Relaxed structures: amorphous SiO2/HfO2 with an oxide layer of 75% Ba and 25% In

Each slab has the added oxide between SiO2 below and HfO2 above. Learned potentials melted, quenched and relaxed it. DFT then relaxed only its middle, for up to 12 steps.

A slab (Ba6Hf24In2O105Si24), relaxed in r2SCAN:
161
Lattice="10.5 0 0 0 10.5 0 0 0 30" pbc="T T F"
O 2.688 8.373 5.441
O 8.114 7.74 5.538
O 5.634 8.903 5.481
O 8.917 5.226 5.773
O 0.233 7.231 5.762
O 9.83 2.774 5.985
O 2.514 5.866 6.111
Si 4.132 8.754 6.143
O 7.098 3.295 6.189
Si 9.237 6.753 6.201
O 1.936 1.716 6.261
Si 1.753 7.309 6.288
Si 7.04 8.724 6.285
O 4.945 4.82 6.431
O 4.581 2.198 6.45
Si 8.638 3.799 6.486
O 7.721 10.191 6.504
Si 0.407 1.832 6.813
O 3.812 10.216 6.751
O 10.269 0.332 6.857
Si 5.612 3.394 6.855
Si 3.354 1.25 6.962
Si 3.883 5.871 7.006
O 4.424 7.41 7.031
Si 8.854 0.055 7.617
O 9.16 6.843 7.824
O 6.888 8.104 7.806
O 1.863 7.658 7.908
O 8.757 3.938 8.113
O 0.353 2.418 8.351
O 3.043 1.366 8.53
O 8.46 1.379 8.466
O 5.71 3.415 8.459
O 3.432 5.638 8.561
Si 8.254 7.881 8.678
O 9.001 9.326 8.661
Si 9.342 2.672 8.944
Si 2.546 6.866 9.186
Si 2.828 1.732 10.089
Si 5.511 3.264 10.055
O 1.265 6.356 10.057
O 8.054 7.578 10.22
O 3.516 7.71 10.219
O 4.098 2.609 10.445
O 6.645 2.244 10.546
O 1.513 2.499 10.55
O 9.425 2.75 10.531
O 7.335 10.212 10.741
O 5.456 4.639 10.92
O 2.848 0.386 11.03
Si 7.517 8.687 11.347
Si 0.237 2.854 11.502
O 2.816 4.825 11.463
Si 1.409 5.613 11.539
O 5.957 8.233 11.483
Si 6.778 0.992 11.571
Si 4.42 7.827 11.624
Ba 0.608 8.979 11.589
O 0.318 4.453 11.849
O 5.251 0.633 12.13
Si 4.32 4.905 12.097
Si 3.755 0.114 12.381
O 4.434 6.481 12.494
O 8.616 8.742 12.485
O 3.671 8.99 12.494
O 1.253 6.746 12.628
O 0.252 1.983 12.819
O 7.558 1.395 12.88
O 4.37 3.929 13.342
O 3.176 0.777 13.736
O 1.041 9.332 14.07
Ba 9.277 0.324 14.343
Ba 2.028 3.171 14.436
Ba 5.768 2.251 14.523
Ba 0.258 6.957 14.97
Hf 2.338 10.046 15.319
O 8.875 8.597 15.612
O 4.286 9.793 15.798
O 8.069 2.17 16.006
O 1.327 1.019 16.249
O 4.714 5.971 16.372
O 9.924 4.201 16.539
O 2.309 4.818 16.51
O 4.49 3.249 16.584
O 2.04 8.365 16.566
In 4.43 7.957 16.652
Si 8.773 3.175 17.034
Si 3.896 4.7 16.955
O 6.433 8.254 17.333
Hf 8.586 8.299 17.417
O 10.189 7.057 17.677
O 7.569 3.8 17.983
In 0.863 4.75 18.04
Ba 6.288 1.238 18.083
Hf 0.868 1.096 18.228
O 9.534 2.244 18.212
O 10.193 9.776 18.159
Hf 1.216 8.241 18.435
O 4.071 4.858 18.638
O 1.883 2.824 18.707
O 2.196 10.153 18.727
O 7.772 6.61 18.783
O 4.072 8.098 18.83
O 7.806 9.69 18.789
O 1.862 6.4 18.889
Hf 6.338 4.771 19.233
Hf 6.23 8.248 19.321
O 5.402 3.054 19.782
O 10.105 4.659 19.792
O 5.391 10.05 19.848
Hf 3.43 3.067 20.1
O 5.517 6.429 20.109
Hf 3.473 6.451 20.116
O 10.463 1.116 20.246
Hf 9.139 6.44 20.233
O 10.25 8.141 20.164
Hf 3.511 9.877 20.246
Hf 9.159 9.937 20.239
Hf 9.244 2.748 20.29
O 7.917 1.272 20.647
O 2.869 1.235 20.74
O 7.71 4.63 20.718
O 2.615 4.703 20.815
O 2.507 8.187 20.775
O 7.743 8.207 20.821
O 8.997 2.943 22.39
O 3.746 2.95 22.388
O 3.752 6.443 22.388
O 9.001 6.445 22.387
O 3.751 9.941 22.39
O 9 9.942 22.39
O 1.221 2.943 22.585
O 6.471 2.944 22.584
O 1.227 6.446 22.579
O 6.476 6.445 22.587
O 1.224 9.944 22.585
O 6.474 9.943 22.581
Hf 2.337 1.194 22.874
Hf 7.588 1.194 22.874
Hf 2.34 4.695 22.872
Hf 7.588 4.694 22.873
Hf 2.343 8.195 22.874
Hf 7.593 8.194 22.875
Hf 5 2.944 23.971
Hf 10.251 2.943 23.974
Hf 5.005 6.444 23.974
Hf 10.258 6.444 23.969
Hf 5.008 9.942 23.972
Hf 10.255 9.942 23.973
O 3.711 1.2 24.343
O 8.96 1.195 24.347
O 3.708 4.697 24.348
O 8.961 4.697 24.344
O 3.716 8.193 24.348
O 8.967 8.195 24.347
O 0.901 1.193 24.401
O 6.151 1.192 24.397
O 0.901 4.694 24.395
O 6.15 4.693 24.398
O 0.908 8.192 24.396
O 6.157 8.195 24.399

A slab (Ba6Hf24In2O105Si24), relaxed in r2SCAN:
161
Lattice="10.5 0 0 0 10.5 0 0 0 30" pbc="T T F"
O 8.064 9.692 5.403
O 6.904 7.275 5.644
O 8.141 2.042 5.844
O 1.685 6.778 5.914
O 9.667 7.594 5.919
O 1.143 9.414 5.908
O 4.306 6.373 6.041
Si 8.178 8.204 6.108
O 1.596 1.596 6.222
O 2.412 4.269 6.282
Si 8.206 0.493 6.398
Si 0.683 7.931 6.442
O 10.346 3.455 6.597
Si 2.838 5.842 6.568
Si 5.647 7.048 6.697
Si 0.858 0.258 6.79
O 9.749 0.4 6.912
Si 1.409 3.101 6.855
Si 8.802 3.103 6.921
O 8.108 4.556 7.096
O 5.395 8.51 7.426
O 6.993 0.261 7.493
O 7.948 8.412 7.729
O 6.148 6.028 7.845
O 0.767 7.976 8.072
O 2.857 6.079 8.162
Si 6.639 9.309 8.161
O 8.52 2.298 8.317
O 1.36 10.481 8.313
O 1.627 2.932 8.442
Si 7.375 5.182 8.413
Si 0.899 9.18 9.163
O 6.852 3.969 9.347
O 8.174 6.284 9.331
Si 7.702 2.575 9.694
Si 3.073 5.846 9.748
O 6.666 8.761 9.747
Si 2.233 3.073 9.924
O 3.367 4.23 9.929
O 9.975 9.339 9.937
O 6.712 1.447 10.111
O 4.251 6.898 10.122
Si 7.464 7.372 10.335
O 2.011 9.43 10.337
O 2.846 1.611 10.458
O 8.892 2.896 10.824
O 1.004 3.473 10.88
O 1.914 6.174 10.863
Si 1.895 0.411 11.07
O 0.402 1.027 11.172
O 6.453 6.413 11.212
O 8.554 7.86 11.412
Si 9.428 9.231 11.484
Si 10.336 2.545 11.556
Si 4.937 6.877 11.605
Ba 5.293 0.482 11.728
O 8.488 10.388 12.103
O 3.995 5.848 12.45
O 5.071 8.284 12.386
Si 2.349 6.189 12.479
O 0.158 9.002 12.492
O 2.454 10.447 12.531
Ba 7.823 4.384 12.999
O 2.355 7.757 12.966
O 10.184 2.834 13.101
Si 1.602 9.157 13.195
O 7.173 1.757 13.481
O 1.53 5.361 13.529
Si 7.832 0.293 13.59
O 6.548 9.768 13.749
Si 5.775 8.306 13.969
O 6.753 7.06 14.099
O 1.502 9.504 14.731
O 8.8 0.048 14.829
In 0.734 3.804 14.827
O 2.612 2.85 15.112
O 9.238 4.53 15.068
O 4.636 8.557 15.058
Ba 3.481 0.299 15.846
Ba 2.474 7.106 15.936
Ba 8.488 6.818 16.001
In 10.436 10.19 16.037
Ba 8.293 2.426 16.205
O 4.572 5.296 16.321
O 0.313 1.611 16.533
O 1.396 4.844 16.666
O 0.037 8.284 16.659
Hf 3.306 3.637 16.784
O 4.685 2.123 16.976
Si 5.118 5.663 17.834
O 6.566 6.467 18.097
O 7.093 2.832 18.341
O 4.186 6.972 18.273
O 1.654 10.216 18.311
O 4.349 10.171 18.335
O 9.621 10.321 18.33
O 2.126 3.084 18.426
O 9.807 3.302 18.375
O 9.497 6.58 18.369
O 6.838 10.191 18.435
O 4.586 4.257 18.498
O 1.562 6.842 18.521
Hf 0.403 5.033 18.64
Hf 5.636 1.434 18.683
Hf 0.388 1.535 18.693
Hf 0.213 8.45 18.733
Hf 5.482 8.561 18.865
Hf 2.894 10.343 19.928
O 4.114 1.67 19.979
Hf 8.216 3.266 19.965
Hf 8.108 6.522 19.979
Hf 8.245 10.291 19.953
O 9.357 1.515 20.137
Hf 3.264 3.577 20.119
Hf 2.933 6.839 20.059
O 9.228 8.458 20.093
O 9.418 4.968 20.21
O 1.575 4.945 20.318
O 4.078 8.575 20.269
O 1.531 1.379 20.408
O 6.915 4.95 20.435
O 6.752 8.362 20.365
O 1.524 8.589 20.411
O 6.805 1.433 20.457
O 4.053 5.305 20.587
O 2.675 3.256 22.088
O 7.93 3.252 22.096
O 7.93 6.746 22.093
O 2.679 6.751 22.088
O 2.675 10.249 22.087
O 7.924 10.255 22.095
O 0.151 3.256 22.292
O 5.4 3.252 22.282
O 0.151 6.755 22.285
O 5.403 6.752 22.29
O 0.144 10.252 22.28
O 5.398 10.254 22.29
Hf 1.26 1.502 22.568
Hf 6.515 1.504 22.579
Hf 1.265 5.006 22.573
Hf 6.517 5.001 22.576
Hf 1.264 8.505 22.57
Hf 6.513 8.503 22.576
Hf 3.927 3.251 23.672
Hf 9.178 3.253 23.683
Hf 3.927 6.751 23.676
Hf 9.18 6.752 23.678
Hf 3.924 10.252 23.675
Hf 9.178 10.251 23.677
O 2.628 1.502 24.041
O 2.631 8.504 24.045
O 7.884 8.501 24.046
O 5.069 1.506 24.1
O 7.881 1.506 24.055
O 10.323 1.498 24.096
O 2.629 5.007 24.051
O 5.071 4.997 24.095
O 7.881 5.002 24.054
O 10.325 5.007 24.101
O 5.072 8.501 24.101
O 10.326 8.504 24.098

A slab (Ba6Hf24In2O105Si24), relaxed in r2SCAN:
161
Lattice="10.5 0 0 0 10.5 0 0 0 30" pbc="T T F"
O 3.106 8.949 5.396
O 0.48 10.253 5.426
O 5.95 8.423 5.548
O 4.925 0.256 5.877
O 8.492 9.428 5.984
O 8.967 1.576 6.126
Si 4.584 9.181 6.074
Si 1.683 9.349 6.12
O 7.892 6.78 6.223
Si 9.61 0.079 6.304
Si 7.364 8.308 6.392
O 0.907 7.991 6.513
O 6.48 2.259 6.64
O 8.209 4.13 6.816
O 10.202 5.732 6.935
Si 8.014 2.541 7.048
Si 5.309 1.259 7.081
Si 8.597 5.654 7.167
O 3.987 2.076 7.45
O 2.145 10.183 7.432
Si 0.682 6.831 7.591
O 4.511 8.769 7.668
O 10.131 0.107 7.861
O 2.105 6.207 7.963
O 7.072 8.589 7.975
O 5.833 0.377 8.344
Si 1.116 0.447 8.425
O 1.533 2.036 8.41
O 8.243 2.182 8.62
Si 3.064 2.583 8.648
Si 5.747 9.278 8.614
O 3.358 4.165 8.715
O 8.265 6.064 8.716
O 0.012 7.313 8.996
Si 2.675 5.5 9.283
Si 9.192 6.828 9.814
O 1.317 10.339 9.861
O 3.953 6.18 10.043
O 3.45 1.95 10.085
Si 8.145 2.326 10.206
O 5.455 9.096 10.214
O 1.538 5.184 10.373
O 8.779 8.231 10.506
O 6.679 2.584 10.764
O 9.316 5.717 10.988
O 9.392 2.186 11.075
O 3.003 8.775 11.173
Si 1.806 9.867 11.304
Si 4.51 5.857 11.55
Si 4.581 8.757 11.574
Si 3.089 2.031 11.666
O 5.607 4.697 11.759
Si 1.826 4.781 11.922
Si 9.419 8.816 11.909
O 1.983 3.175 12.038
O 5.118 7.274 12.049
O 0.478 9.282 11.96
O 2.387 0.645 12.117
Si 5.93 3.119 12.181
O 4.495 2.362 12.35
O 3.201 5.464 12.429
O 8.434 9.888 12.494
Si 9.57 5.875 12.6
O 0.624 5.332 12.819
O 9.499 7.482 12.872
O 4.742 9.624 12.948
O 6.77 2.864 13.481
O 8.681 5.135 13.646
Ba 9.255 1.497 13.676
Ba 7.253 8.336 14.192
Si 3.992 9.677 14.501
O 2.671 8.749 14.581
O 3.661 0.681 14.958
Ba 0.537 4.424 15.435
Ba 6.986 4.749 15.545
O 5.184 9.135 15.477
O 8.254 10.188 15.557
O 0.434 0.817 15.708
O 8.51 2.691 15.882
Ba 6.07 1.303 15.982
O 10.125 8.071 16.072
O 2.652 3.263 16.183
O 2.344 6.188 16.203
Hf 1.8 8.033 16.237
In 2.295 1.292 16.492
O 6.953 7.351 16.645
Hf 9.754 10.147 16.81
O 9.455 5.492 17.021
O 5.512 3.486 17.141
Si 9.003 2.642 17.406
In 3.347 4.708 17.399
Hf 8.78 7.248 17.422
O 0.018 3.15 17.622
O 3.418 8.459 17.562
Hf 5.447 8.539 17.593
O 1.054 9.309 17.652
O 8.903 1.136 18.071
O 5.615 10.389 18.221
O 8.073 3.707 18.274
O 2.6 0.702 18.407
O 4.842 5.523 18.535
O 8.929 9.035 18.487
O 1.53 5.124 18.699
Hf 9.945 4.658 19.048
Hf 6.083 3.714 19.088
Hf 2.397 9.346 19.231
O 9.013 6.599 19.336
O 6.108 7.888 19.317
O 4.596 2.473 19.626
O 6.983 2.11 20.036
O 0.767 8.056 20.026
Hf 5.424 0.705 20.114
O 9.876 2.868 20.134
O 3.363 7.673 20.051
Ba 2.09 2.506 20.194
Hf 8.779 1.28 20.298
Hf 5.119 6.495 20.299
Hf 9.296 8.413 20.327
Hf 1.861 6.297 20.351
O 6.572 5.068 20.573
O 10.178 10.272 20.699
O 3.598 10.359 20.68
O 3.478 5.146 20.828
O 0.179 5.242 20.845
O 7.222 10.208 20.783
O 1.777 1.164 22.41
O 5.278 1.164 22.414
O 8.778 1.165 22.413
O 1.779 6.416 22.419
O 5.278 6.412 22.416
O 8.781 6.416 22.416
O 1.781 3.888 22.609
O 5.28 3.885 22.61
O 8.781 3.889 22.613
O 1.781 9.137 22.612
O 5.281 9.135 22.608
O 8.78 9.137 22.61
Hf 0.031 5.004 22.901
Hf 3.531 5.002 22.899
Hf 7.031 5.001 22.898
Hf 3.532 10.25 22.894
Hf 0.029 10.252 22.895
Hf 7.032 10.252 22.897
Hf 1.78 2.413 23.996
Hf 5.28 2.413 24
Hf 8.78 2.413 23.999
Hf 1.779 7.666 24.004
Hf 5.28 7.664 24
Hf 8.78 7.665 24.001
O 0.03 1.119 24.366
O 3.53 1.118 24.364
O 7.031 1.117 24.371
O 0.033 3.559 24.423
O 3.53 3.559 24.424
O 7.029 3.559 24.425
O 0.029 6.37 24.375
O 3.532 6.368 24.372
O 7.031 6.369 24.37
O 0.029 8.812 24.423
O 3.531 8.811 24.424
O 7.029 8.81 24.424

A slab (Ba6Hf24In2O105Si24), relaxed in r2SCAN:
161
Lattice="10.5 0 0 0 10.5 0 0 0 30" pbc="T T F"
O 5.563 3.87 5.459
O 8.309 4.967 5.473
O 2.836 3.386 5.693
O 0.028 6.51 5.732
O 0.514 9.245 5.848
O 0.252 3.848 5.956
O 1.137 1.319 6.151
Si 7.028 4.199 6.161
Si 9.777 5.136 6.195
Si 4.324 3.213 6.335
O 6.629 0.207 6.353
O 9.182 0.542 6.372
O 7.637 2.713 6.369
Si 1.472 2.885 6.429
O 4.456 1.588 6.464
O 4.326 9.26 6.512
Si 0.607 7.782 6.563
Si 0.201 0.11 6.684
Si 5.103 0.162 6.905
Si 7.81 1.194 6.869
O 2.194 7.564 6.881
O 6.644 5.121 7.456
Si 3.623 8.075 7.452
O 4.559 6.758 7.665
O 4.365 4.037 7.758
O 9.522 5.233 7.782
O 10.154 7.907 7.886
O 1.792 2.909 8.021
Si 5.218 5.362 8.224
O 0.399 10.289 8.305
O 5.194 0.178 8.513
O 7.838 1.337 8.471
O 3.38 8.829 8.877
Si 10.381 8.952 9.118
Si 9.246 5.18 9.346
O 2.975 0.917 9.408
Si 2.194 2.309 9.456
Si 3.998 10.189 9.466
O 8.796 3.634 9.65
Si 7.767 2.376 9.751
O 5.321 5.475 9.805
O 8.111 6.246 9.85
O 1.128 8.037 9.911
O 6.304 3.097 10.121
O 3.081 3.516 10.084
O 9.219 9.098 10.132
O 0.073 5.519 10.226
O 1.095 2.035 10.634
Si 1.039 6.725 10.811
Si 5.815 4.423 10.916
O 4.606 9.875 10.913
O 2.457 5.92 11.11
O 8.06 1.649 11.173
Si 7.472 6.7 11.264
O 6.133 7.619 11.255
Si 2.957 4.418 11.403
O 6.954 5.18 11.843
Si 5.627 9.046 11.845
O 4.526 4.336 11.943
O 6.984 9.902 12.03
Si 1.594 2.016 12.194
O 0.523 7.101 12.313
Si 7.305 0.922 12.401
O 8.459 7.27 12.399
O 2.03 3.607 12.492
O 2.693 0.964 12.657
O 10.178 9.599 12.81
O 6.006 1.658 13.047
O 0.217 1.793 13.041
Si 9.833 7.997 12.965
O 4.88 9.01 13.282
O 8.409 0.89 13.617
Si 9.996 0.456 13.676
In 4.356 0.565 13.818
Ba 9.491 4.184 13.793
Ba 5.091 3.93 14.533
O 9.784 7.76 14.54
O 3.477 5.715 15.12
O 10.409 0.355 15.209
O 3.67 2.055 15.317
Ba 5.519 7.51 15.385
O 7.616 5.221 15.542
O 0.448 5.216 15.676
Ba 1.904 9.488 15.838
O 4.758 10.185 15.77
O 8.834 2.736 16.038
Ba 7.902 0.364 16.202
In 9.336 6.601 16.188
Hf 2.17 6.019 16.491
O 6.147 2.335 16.722
O 7.794 7.959 16.769
Hf 4.456 1.26 16.973
Hf 7.569 3.906 17.043
Ba 0.664 2.76 17.086
O 0.65 7.529 17.067
O 3.55 7.567 17.084
O 2.5 0.887 17.59
O 2.324 4.716 17.96
O 5.979 4.729 18.059
O 9.151 4.693 18.075
O 5.878 9.804 18.303
O 9.328 9.747 18.393
Hf 7.562 8.456 18.68
O 2.236 9.122 18.733
Hf 4.181 8.23 18.875
Hf 0.348 8.241 18.962
O 4.327 1.439 19.215
O 6.049 7.278 19.206
O 8.991 7.239 19.358
O 0.599 1.447 19.487
O 7.672 1.516 19.491
Hf 2.408 0.447 19.6
O 0.852 6.559 19.815
O 3.742 6.603 19.827
Hf 2.329 5.126 19.941
Hf 9.447 5.346 19.939
Hf 5.68 5.351 19.853
Hf 5.962 0.537 19.971
Hf 9.392 0.532 19.989
O 0.55 4.157 20.442
O 7.565 4.641 20.437
O 7.569 9.608 20.449
O 4.141 9.65 20.403
O 4.091 4.172 20.451
O 0.447 9.581 20.488
O 2.32 0.292 22.074
O 5.825 0.289 22.074
O 9.324 0.293 22.075
O 2.329 5.542 22.088
O 5.828 5.541 22.088
O 9.331 5.546 22.094
O 2.324 3.015 22.279
O 5.827 3.014 22.276
O 9.327 3.019 22.282
O 2.329 8.262 22.271
O 5.827 8.26 22.272
O 9.328 8.265 22.28
Hf 0.577 4.133 22.575
Hf 4.077 4.13 22.568
Hf 7.577 4.133 22.573
Hf 0.579 9.38 22.556
Hf 4.078 9.379 22.554
Hf 7.576 9.378 22.558
Hf 2.324 1.54 23.662
Hf 5.825 1.54 23.661
Hf 9.324 1.54 23.664
Hf 2.33 6.796 23.669
Hf 5.828 6.794 23.67
Hf 9.33 6.797 23.676
O 0.572 0.245 24.031
O 4.075 0.247 24.026
O 7.574 0.246 24.03
O 4.08 5.499 24.043
O 7.578 5.499 24.048
O 0.575 2.687 24.097
O 4.075 2.688 24.091
O 7.574 2.688 24.095
O 0.585 5.5 24.051
O 0.582 7.943 24.09
O 4.079 7.944 24.09
O 7.576 7.942 24.091

A slab (Ba6Hf24In2O105Si24), relaxed in r2SCAN:
161
Lattice="10.5 0 0 0 10.5 0 0 0 30" pbc="T T F"
O 8.124 0.929 5.483
O 7.974 6.078 5.627
O 9.106 3.44 5.684
O 7.489 8.835 5.7
O 5.513 0.102 5.796
O 0.269 1.223 5.755
Si 9.298 1.867 6.121
Si 7.098 10.354 6.145
O 2.879 0.58 6.295
O 4.642 2.486 6.388
Si 8.251 4.642 6.406
O 5.643 7.14 6.42
Si 7.268 7.373 6.381
O 6.774 4.021 6.606
O 4.247 4.987 6.643
O 1.047 9.253 6.56
Si 1.318 0.357 6.676
Si 4.408 0.924 6.68
O 2.831 7.26 6.739
Si 5.257 3.793 7.074
Si 4.265 6.544 7.063
Si 1.547 7.996 7.466
O 9.171 1.807 7.742
O 0.276 7.023 7.749
O 7.22 0.104 7.757
O 9.016 5.047 7.795
O 8.074 7.434 7.814
O 1.049 0.831 8.213
O 4.71 0.629 8.27
Si 9.333 6.546 8.369
O 5.75 8.758 8.573
O 5.366 3.629 8.687
O 4.401 6.579 8.685
Si 6.03 10.327 8.81
Si 10.263 1.562 8.894
O 2.059 8.61 8.874
O 2.837 3.448 9.247
O 0.236 2.999 9.4
Si 5.056 7.703 9.624
Si 4.328 3.471 9.911
O 9.462 0.679 10.021
O 9.469 6.503 9.979
Si 1.505 3.594 10.172
O 6.704 0.137 10.264
O 2.649 0.253 10.426
Si 2.426 9.135 10.378
O 1.222 5.14 10.575
O 6.109 6.909 10.582
O 3.99 8.477 10.592
Si 8.062 0.912 10.81
O 7.683 2.48 10.806
O 4.367 2.152 10.874
O 4.566 4.748 10.896
Si 10.261 5.678 11.166
O 9.507 4.262 11.429
Si 2.955 1.459 11.479
O 1.812 2.641 11.451
O 1.479 8.657 11.538
Si 5.755 5.638 11.551
Si 8.146 3.597 11.893
O 7.028 4.745 11.919
O 8.232 0.421 12.35
O 10.446 6.436 12.527
O 5.145 6.199 12.914
O 3.15 0.993 12.968
Ba 2.545 6.882 13.008
Ba 5.427 10.409 13.048
O 8.335 2.861 13.328
Ba 9.708 8.646 13.42
Si 8.499 1.291 13.846
O 7.302 7.358 14.089
O 4.726 8.281 14.225
Si 5.749 7.022 14.257
O 9.902 0.804 14.396
O 7.217 0.778 14.669
Ba 1.91 1.428 15.286
O 2.407 6.106 15.435
O 2.178 8.958 15.353
O 4.498 0.718 15.537
O 5.432 5.966 15.451
Ba 8.246 5.566 15.832
O 10.113 7.583 15.885
In 4.095 9.226 16.065
In 6.117 1.702 16.321
O 7.858 2.843 16.316
Hf 3.838 5.281 16.573
Hf 1.459 7.508 16.575
O 2.498 3.709 16.693
O 5.901 8.749 16.88
O 5.27 3.601 16.957
O 10.389 3.996 17.021
Ba 8.94 9.45 17.345
O 3.443 7.045 17.683
Hf 9.087 2.844 17.814
O 1.369 9.183 17.888
O 10.092 1.153 18.128
O 6.839 0.579 18.207
O 0.867 6.114 18.228
O 6.931 5.659 18.333
Hf 1.502 4.094 18.364
O 3.944 10.397 18.426
O 3.696 4.783 18.669
Hf 5.7 9.29 18.721
Hf 5.74 4.077 18.824
O 7.552 3.092 19.218
O 7.516 8.455 19.241
O 2.127 2.307 19.389
Si 1.293 9.045 19.471
O 10.302 3.376 19.559
O 10.277 8.484 19.73
Hf 3.595 6.471 19.827
Hf 3.661 1.117 19.915
O 5.143 2.43 19.862
O 5.143 7.742 19.896
Hf 0.207 1.531 20.021
Hf 7.054 6.717 20.01
Hf 7.038 1.355 20.065
Hf 0.194 6.54 20.083
O 2.129 7.857 20.17
O 1.694 10.421 20.356
O 8.886 0.594 20.5
O 1.835 5.283 20.507
O 5.417 5.318 20.524
O 8.877 5.799 20.472
O 5.476 0.018 20.562
O 0.13 1.321 22.176
O 3.63 1.327 22.173
O 7.13 1.328 22.175
O 0.133 6.57 22.18
O 3.63 6.579 22.177
O 7.129 6.58 22.18
O 0.132 4.045 22.37
O 3.631 4.053 22.373
O 7.134 4.054 22.368
O 0.13 9.294 22.361
O 3.631 9.301 22.375
O 7.129 9.301 22.373
Hf 1.88 5.166 22.663
Hf 5.382 5.17 22.658
Hf 8.884 5.168 22.662
Hf 1.879 10.415 22.654
Hf 5.38 10.418 22.66
Hf 8.881 10.417 22.655
Hf 0.13 2.577 23.761
Hf 3.629 2.58 23.759
Hf 7.131 2.584 23.757
Hf 0.131 7.832 23.759
Hf 3.63 7.83 23.764
Hf 7.13 7.833 23.764
O 1.879 1.285 24.126
O 5.377 1.29 24.13
O 8.879 1.287 24.128
O 1.883 6.537 24.134
O 5.378 6.539 24.132
O 8.881 6.539 24.133
O 1.878 3.727 24.191
O 5.383 3.73 24.183
O 8.881 3.729 24.188
O 1.875 8.979 24.186
O 5.381 8.981 24.192
O 8.884 8.982 24.184

A slab (Ba6Hf24In2O105Si24), relaxed in r2SCAN:
161
Lattice="10.5 0 0 0 10.5 0 0 0 29" pbc="T T F"
O 7.371 4.934 5.149
O 4.651 5.591 5.121
O 6.246 7.569 5.336
O 1.428 1.684 5.396
O 9.384 2.866 5.391
O 2.756 3.813 5.357
Si 6.162 5.963 5.638
O 9.777 0.232 5.661
O 4.251 1.66 5.823
Si 3.29 5.213 5.94
Si 10.389 1.69 5.965
Si 2.782 2.344 6.045
O 6.855 2.518 6.001
Si 8.045 3.649 5.978
O 2.093 6.323 5.952
O 6.211 10.37 5.962
O 8.3 8.687 6.109
O 0.492 8.458 6.299
Si 6.706 8.83 6.282
Si 5.757 1.38 6.436
Si 9.676 9.382 6.545
Si 1.117 7.121 6.991
O 6.214 5.723 7.244
O 8.59 4.231 7.417
O 3.717 4.89 7.47
O 10.267 6.33 7.477
O 10.495 1.789 7.596
O 2.528 2.356 7.664
O 6.161 8.542 7.779
O 5.701 1.542 8.049
O 9.468 9.701 8.115
Si 9.78 4.975 8.243
O 0.676 4.146 8.281
Si 5.046 5.304 8.275
O 2.06 7.514 8.262
Si 1.121 2.605 8.438
O 5.461 4.045 9.141
Si 5.307 8.133 9.11
O 4.738 6.6 9.159
O 3.928 9.017 9.265
Si 5.468 2.448 9.377
Si 2.436 8.329 9.584
Si 9.975 9.656 9.644
O 9.292 5.475 9.709
O 1.075 9.316 9.741
O 1.479 2.108 9.936
O 4.095 2.01 10.07
O 6.661 2.349 10.449
O 6.341 8.024 10.356
O 9.9 0.548 10.46
O 9.378 3.115 10.498
O 8.97 8.691 10.525
O 6.933 10.399 10.816
Si 2.772 1.941 10.968
O 2.523 7.584 10.973
Si 9.423 4.647 11.102
Si 7.446 8.899 11.144
Si 9.641 1.815 11.394
Si 6.819 1.279 11.664
O 0.472 4.76 11.715
O 2.632 3.32 11.906
O 2.755 0.742 11.998
O 8.331 1.532 12.306
O 8.481 4.959 12.333
O 0.278 2.174 12.518
Ba 3.576 5.875 12.533
Ba 1.329 9.26 12.515
Si 1.167 3.581 12.64
O 7.323 8.649 12.731
O 5.849 1.522 12.883
O 9.672 9.126 13.756
O 1.91 7.235 13.991
O 1.347 4.07 14.119
O 4.902 4.26 14.131
Ba 7.446 3.275 14.189
Ba 10.065 6.164 14.224
Si 8.14 8.897 14.154
Ba 3.976 1.721 14.446
O 7.913 7.47 14.945
O 7.664 10.171 15.058
Si 4.639 4.772 15.64
Ba 10.416 0.468 15.722
O 3.771 6.109 15.87
Hf 2.204 7.454 15.923
O 6.328 1.902 16.112
O 6.207 5.103 16.213
O 0.334 8.219 16.194
O 3.183 9.057 16.156
O 9.427 2.71 16.398
O 3.829 3.529 16.365
O 6.162 8.669 16.733
Hf 7.075 7.013 16.766
Hf 6.789 0.062 16.902
In 6.763 3.389 17.597
O 8.873 7.151 17.671
O 4.854 0.063 17.831
O 1.499 2.229 17.84
O 8.719 10.107 17.767
O 1.361 4.799 17.93
Hf 10.245 3.399 18.031
O 1.42 10.066 18.018
O 8.463 4.514 18.072
Hf 3.051 3.568 18.246
O 1.773 7.497 18.195
Hf 10.367 8.523 18.169
Hf 3.452 9.086 18.225
O 5.029 4.165 18.492
O 7.03 1.647 18.721
O 6.709 6.738 18.766
O 4.202 7.454 18.998
O 10.024 1.939 19.412
Hf 1.477 0.884 19.495
Hf 8.49 5.959 19.509
Hf 8.527 0.518 19.631
O 3.304 2.066 19.568
Hf 5.135 5.821 19.642
Hf 1.348 6.029 19.591
In 5.119 0.944 19.674
O 10.205 7.237 19.765
O 10.276 4.704 19.992
O 3.12 4.93 19.971
O 10.272 9.929 20.027
O 3.134 10.011 20.031
O 6.804 10.037 20.136
O 6.876 4.785 20.218
O 1.513 0.694 21.733
O 5.007 0.692 21.727
O 8.516 0.695 21.725
O 1.513 5.942 21.729
O 5.011 5.943 21.729
O 8.514 5.946 21.727
O 1.511 3.42 21.923
O 5.008 3.422 21.918
O 8.51 3.423 21.92
O 1.513 8.669 21.921
O 5.009 8.671 21.925
O 8.513 8.675 21.921
Hf 3.26 4.541 22.214
Hf 6.76 4.54 22.212
Hf 10.26 4.54 22.212
Hf 3.261 9.79 22.218
Hf 6.761 9.789 22.212
Hf 10.264 9.791 22.214
Hf 1.51 1.956 23.314
Hf 5.009 1.955 23.308
Hf 8.511 1.954 23.307
Hf 1.511 7.205 23.312
Hf 5.011 7.204 23.313
Hf 8.512 7.207 23.309
O 3.262 0.667 23.687
O 6.762 0.665 23.678
O 10.261 0.666 23.684
O 3.261 3.108 23.74
O 6.758 3.105 23.734
O 10.258 3.107 23.738
O 3.26 5.915 23.684
O 6.762 5.916 23.681
O 10.261 5.917 23.681
O 3.26 8.357 23.745
O 6.761 8.356 23.738
O 10.261 8.358 23.739
